Relaxed crystal structures

Ba3AcAs3 (R3c), relaxed in r2SCAN+rVV10:
{"group": "R3c", "cell": {"a": 14.025, "c": 8.393}, "sites": [["Ac", "6a", 0, 0, 0.15], ["Ba", "18b", 0.2159, 0.9222, 0.3037], ["As", "18b", 0.841, 0.0374, 0.431]]}

BaHgCdAs2 (I-4m2), relaxed in r2SCAN+rVV10:
{"group": "I-4m2", "cell": {"a": 4.341, "c": 13.784}, "sites": [["Ba", "2a", 0, 0, 0], ["Cd", "2c", 0, 0.5, 0.25], ["Hg", "2d", 0, 0.5, 0.75], ["As", "4e", 0, 0, 0.3781]]}

BaCaHgAs2 (I-4m2), relaxed in r2SCAN+rVV10:
{"group": "I-4m2", "cell": {"a": 4.474, "c": 13.945}, "sites": [["Ba", "2a", 0, 0, 0], ["Ca", "2c", 0, 0.5, 0.25], ["Hg", "2d", 0, 0.5, 0.75], ["As", "4e", 0, 0, 0.3771]]}

BaMgHgAs2 (I-4m2), relaxed in r2SCAN:
{"group": "I-4m2", "cell": {"a": 4.315, "c": 13.991}, "sites": [["Ba", "2a", 0, 0, 0], ["Mg", "2c", 0, 0.5, 0.25], ["Hg", "2d", 0, 0.5, 0.75], ["As", "4e", 0, 0, 0.3715]]}

BaMgHgAs2 (P3m1), relaxed in r2SCAN+rVV10:
{"group": "P3m1", "cell": {"a": 4.498, "c": 7.679}, "sites": [["Ba", "1a", 0, 0, 0], ["Mg", "1b", "1/3", "2/3", 0.6184], ["Hg", "1c", "2/3", "1/3", 0.3665], ["As", "1b", "1/3", "2/3", 0.2624], ["As", "1c", "2/3", "1/3", 0.73]]}

BaMgHgAs2 (Pnma), relaxed in r2SCAN+rVV10:
{"group": "Pnma", "cell": {"a": 10.453, "b": 4.432, "c": 11.397}, "sites": [["Ba", "4c", 0.2347, 0.25, 0.3209], ["Hg", "4c", 0.0696, 0.25, 0.6225], ["Mg", "4c", 0.0914, 0.25, 0.0481], ["As", "4c", 0.4782, 0.25, 0.6602], ["As", "4c", 0.3388, 0.25, 0.0288]]}
